Relaxed structures: C2/m TaSb2(20-1) on Pm-3m SmRh(110)

6 cells of TaSb2(20-1) on 9 of SmRh(110), with [1-52] along [1-13]; the film is strained by −0.8% and −3.1% in the plane and +1.4% along its normal. The learned potential PET-MAD placed the film on the substrate, for up to three pairs of terminations. DFT then relaxed up to 6 Å on each side of the interface, with the rest of the substrate held and the rest of the film rigid, and the same atoms of each slab alone.

The interface (45 Rh, 72 Sb, 45 Sm and 36 Ta atoms), relaxed in r2SCAN+rVV10:
198
Lattice="10.4045 4.9047 0 -10.4045 9.8095 0 0 0 38.4" pbc="T T F"
Sm 0.002 0 6.611
Sm -3.466 4.905 6.611
Sm 0.002 4.905 6.611
Sm 3.47 4.905 6.611
Sm 6.939 4.905 6.611
Sm -6.934 9.809 6.611
Sm -3.466 9.809 6.611
Sm 0.002 9.809 6.611
Sm 3.47 9.809 6.611
Rh -1.731 2.445 6.848
Rh 1.737 2.445 6.848
Rh -5.199 7.35 6.848
Rh -1.731 7.35 6.848
Rh 1.737 7.35 6.848
Rh 5.205 7.35 6.848
Rh -5.199 12.255 6.848
Rh -1.731 12.255 6.848
Rh 1.737 12.255 6.848
Rh -1.734 4.902 8.925
Rh 1.734 4.902 8.925
Rh 5.202 4.902 8.925
Rh 8.671 4.902 8.925
Rh -8.67 9.807 8.925
Rh -5.202 9.807 8.925
Rh -1.734 9.807 8.925
Rh 1.734 9.807 8.925
Rh 5.202 9.807 8.925
Sm 0.004 2.451 9.011
Sm 3.472 2.451 9.011
Sm -6.932 7.356 9.011
Sm -3.464 7.356 9.011
Sm 0.004 7.356 9.011
Sm 3.472 7.356 9.011
Sm 6.94 7.356 9.011
Sm -3.464 12.261 9.011
Sm 0.004 12.261 9.011
Sm 0 0 11.355
Rh -1.734 2.452 11.355
Rh 1.734 2.452 11.355
Rh 5.202 2.452 11.355
Sm -3.468 4.905 11.355
Sm 0 4.905 11.355
Sm 3.468 4.905 11.355
Sm 6.936 4.905 11.355
Rh -5.202 7.357 11.355
Rh -1.734 7.357 11.355
Rh 1.734 7.357 11.355
Rh 5.202 7.357 11.355
Sm -6.936 9.809 11.355
Sm -3.468 9.809 11.355
Sm 0 9.809 11.355
Sm 3.468 9.809 11.355
Rh -1.734 12.262 11.355
Rh 1.734 12.262 11.355
Sm 3.374 2.463 13.728
Rh -1.703 5.002 13.736
Sm 0.014 7.439 13.717
Sm 3.56 7.361 13.712
Rh 8.623 4.791 13.757
Rh -5.122 4.891 13.836
Rh 5.182 4.863 13.804
Rh 1.725 4.95 13.778
Sm -3.524 7.449 13.821
Rh -8.759 9.812 13.824
Rh -5.276 9.843 13.846
Rh -1.746 9.814 13.831
Rh 1.804 9.775 13.839
Sm -3.517 12.189 13.756
Sm 0.036 12.164 13.823
Sm -0.065 2.504 13.854
Sm -6.949 7.337 13.857
Sm 7.019 7.289 13.853
Rh -1.826 7.296 15.988
Rh 1.828 7.423 15.966
Rh -1.613 12.246 16.035
Rh 4.97 2.438 16.101
Rh 5.338 7.389 16.149
Rh 1.605 2.427 16.174
Sm 6.798 4.72 16.247
Sm -3.277 4.865 16.223
Sm 10.206 4.894 16.192
Sm 3.408 4.954 16.192
Sm 0.055 5.075 16.21
Rh -5.272 7.268 16.199
Sm -7.075 9.862 16.207
Sm 3.638 9.711 16.279
Rh 1.794 12.279 16.273
Sm 0.077 9.679 16.441
Sm -3.509 9.994 16.436
Rh -1.712 2.453 16.854
Sb 2.269 3.405 18.642
Sb 4.878 6.345 18.612
Sb 1.393 7.151 18.569
Sb -2.052 7.857 18.578
Sb -5.491 8.558 18.645
Sb -4.616 12.428 18.638
Sb -8.974 9.345 18.727
Sb -1.227 11.74 18.652
Sb -1.199 4.311 18.848
Sb 8.336 5.413 18.75
Sb 2.199 11.011 18.762
Sb -4.701 5.291 18.871
Ta 0.112 1.973 19.653
Ta 7.049 7.747 19.677
Ta 3.549 8.597 19.721
Ta -6.802 10.915 19.662
Ta 0.062 9.378 19.782
Ta -3.357 10.113 19.777
Ta 6.347 4.971 20.716
Ta 2.894 5.78 20.67
Ta -0.549 6.589 20.715
Ta -4.031 7.396 20.784
Ta -7.502 8.199 20.8
Ta -0.573 13.943 20.769
Sb 4.135 3.343 21.31
Sb 0.701 4.155 21.349
Sb -2.788 4.987 21.398
Sb 4.123 10.71 21.429
Sb 0.64 11.537 21.409
Sb -2.815 12.356 21.36
Sb 1.657 0.793 21.779
Sb 8.58 6.533 21.792
Sb 5.098 7.335 21.777
Sb 1.642 8.14 21.789
Sb -1.82 8.943 21.819
Sb -5.29 9.778 21.804
Sb 6.404 5.118 23.753
Sb 2.936 5.935 23.753
Sb -0.532 6.753 23.753
Sb -4 7.57 23.753
Sb -7.468 8.388 23.753
Sb -0.532 14.11 23.753
Sb 3.925 2.575 24.078
Sb 0.457 3.393 24.078
Sb -3.011 4.21 24.078
Sb 3.925 9.933 24.078
Sb 0.457 10.75 24.078
Sb -3.011 11.568 24.078
Ta 1.692 0.964 24.731
Ta -1.776 1.782 24.731
Ta 5.16 7.504 24.731
Ta 1.692 8.321 24.731
Ta -1.776 9.139 24.731
Ta -5.244 9.956 24.731
Ta 7.938 3.921 25.898
Ta 4.47 4.739 25.898
Ta 1.002 5.556 25.898
Ta -2.467 6.374 25.898
Ta -5.935 7.191 25.898
Ta 1.001 12.914 25.898
Sb 2.238 3.127 26.554
Sb -1.23 3.944 26.554
Sb -4.698 4.762 26.554
Sb 2.238 10.484 26.554
Sb -1.23 11.302 26.554
Sb -4.698 12.119 26.554
Sb -0.242 0.584 26.878
Sb 6.695 6.306 26.878
Sb 3.227 7.124 26.878
Sb -0.241 7.941 26.878
Sb -3.71 8.759 26.878
Sb -7.178 9.576 26.878
Sb 7.982 4.076 28.812
Sb 4.514 4.893 28.812
Sb 1.045 5.711 28.812
Sb -2.423 6.528 28.812
Sb -5.891 7.346 28.812
Sb 1.045 13.068 28.812
Sb 2.024 2.354 29.25
Sb -1.444 3.172 29.25
Sb 5.492 8.894 29.25
Sb 2.024 9.711 29.25
Sb -1.444 10.529 29.25
Sb -4.912 11.346 29.25
Ta -0.201 0.737 29.808
Ta 6.735 6.459 29.808
Ta 3.267 7.277 29.808
Ta -0.201 8.094 29.808
Ta -3.669 8.912 29.808
Ta -7.138 9.729 29.808
Ta 6.055 3.749 30.884
Ta 2.586 4.566 30.884
Ta -0.882 5.384 30.884
Ta -4.35 6.201 30.884
Ta 2.586 11.923 30.884
Ta -0.882 12.741 30.884
Sb 3.816 2.106 31.79
Sb 0.348 2.923 31.79
Sb -3.12 3.74 31.79
Sb 3.816 9.463 31.79
Sb 0.348 10.28 31.79
Sb -3.12 11.098 31.79
Sb 8.264 5.221 32.05
Sb 4.795 6.039 32.05
Sb 1.327 6.856 32.05
Sb -2.141 7.674 32.05
Sb -5.609 8.491 32.05
Sb -9.077 9.309 32.05

The strained slab of C2/m TaSb2(20-1) alone (72 Sb and 36 Ta atoms), relaxed in r2SCAN+rVV10:
108
Lattice="10.4045 4.9047 0 -10.4045 9.8095 0 0 0 26.88" pbc="T T F"
Sb 2.293 3.529 6.838
Sb -1.175 4.347 6.839
Sb -4.643 5.164 6.838
Sb 8.262 5.294 6.752
Sb 4.793 6.112 6.752
Sb 1.325 6.929 6.752
Sb -2.143 7.747 6.752
Sb -5.611 8.564 6.752
Sb -9.079 9.382 6.752
Sb 2.293 10.886 6.838
Sb -1.175 11.704 6.838
Sb -4.643 12.521 6.838
Ta 0.069 1.919 7.812
Ta 7.006 7.641 7.812
Ta 3.538 8.458 7.812
Ta 0.069 9.276 7.812
Ta -3.399 10.093 7.812
Ta -6.867 10.911 7.812
Ta 6.335 4.954 8.926
Ta 2.866 5.771 8.926
Ta -0.602 6.589 8.926
Ta -4.07 7.406 8.926
Ta -7.538 8.224 8.926
Ta -0.602 13.946 8.926
Sb 4.104 3.32 9.436
Sb 0.636 4.137 9.436
Sb -2.832 4.955 9.436
Sb 4.104 10.677 9.436
Sb 0.636 11.495 9.436
Sb -2.832 12.312 9.436
Sb 1.617 0.789 9.92
Sb 8.553 6.511 9.92
Sb 5.085 7.329 9.92
Sb 1.617 8.146 9.92
Sb -1.851 8.964 9.92
Sb -5.32 9.781 9.92
Sb 6.378 5.108 11.874
Sb 2.91 5.925 11.874
Sb -0.558 6.743 11.874
Sb -4.026 7.56 11.874
Sb -7.494 8.378 11.874
Sb -0.558 14.1 11.874
Sb 3.899 2.565 12.2
Sb 0.431 3.383 12.2
Sb -3.037 4.2 12.2
Sb 3.899 9.922 12.2
Sb 0.431 10.74 12.2
Sb -3.037 11.557 12.2
Ta 1.666 0.954 12.852
Ta -1.802 1.772 12.852
Ta 5.134 7.494 12.852
Ta 1.666 8.311 12.852
Ta -1.802 9.129 12.852
Ta -5.27 9.946 12.852
Ta 7.912 3.911 14.02
Ta 4.444 4.729 14.02
Ta 0.975 5.546 14.02
Ta -2.493 6.364 14.02
Ta -5.961 7.181 14.02
Ta 0.975 12.903 14.02
Sb 2.212 3.117 14.676
Sb -1.256 3.934 14.676
Sb -4.724 4.752 14.676
Sb 2.212 10.474 14.676
Sb -1.256 11.291 14.676
Sb -4.724 12.109 14.676
Sb -0.268 0.574 15
Sb 6.669 6.296 15
Sb 3.201 7.114 15
Sb -0.267 7.931 15
Sb -3.736 8.749 15
Sb -7.204 9.566 15
Sb 7.956 4.066 16.933
Sb 4.488 4.883 16.933
Sb 1.019 5.701 16.933
Sb -2.449 6.518 16.933
Sb -5.917 7.335 16.933
Sb 1.019 13.058 16.933
Sb 1.998 2.344 17.371
Sb -1.47 3.162 17.371
Sb 5.466 8.884 17.371
Sb 1.998 9.701 17.371
Sb -1.47 10.519 17.371
Sb -4.938 11.336 17.371
Ta -0.227 0.727 17.93
Ta 6.709 6.449 17.93
Ta 3.241 7.267 17.93
Ta -0.227 8.084 17.93
Ta -3.695 8.902 17.93
Ta -7.164 9.719 17.93
Ta 6.029 3.739 19.006
Ta 2.56 4.556 19.006
Ta -0.908 5.374 19.006
Ta -4.376 6.191 19.006
Ta 2.56 11.913 19.006
Ta -0.908 12.731 19.006
Sb 3.79 2.095 19.912
Sb 0.322 2.913 19.912
Sb -3.146 3.73 19.912
Sb 3.79 9.453 19.912
Sb 0.322 10.27 19.912
Sb -3.146 11.087 19.912
Sb 8.238 5.211 20.172
Sb 4.769 6.029 20.172
Sb 1.301 6.846 20.172
Sb -2.167 7.664 20.172
Sb -5.635 8.481 20.172
Sb -9.103 9.299 20.172
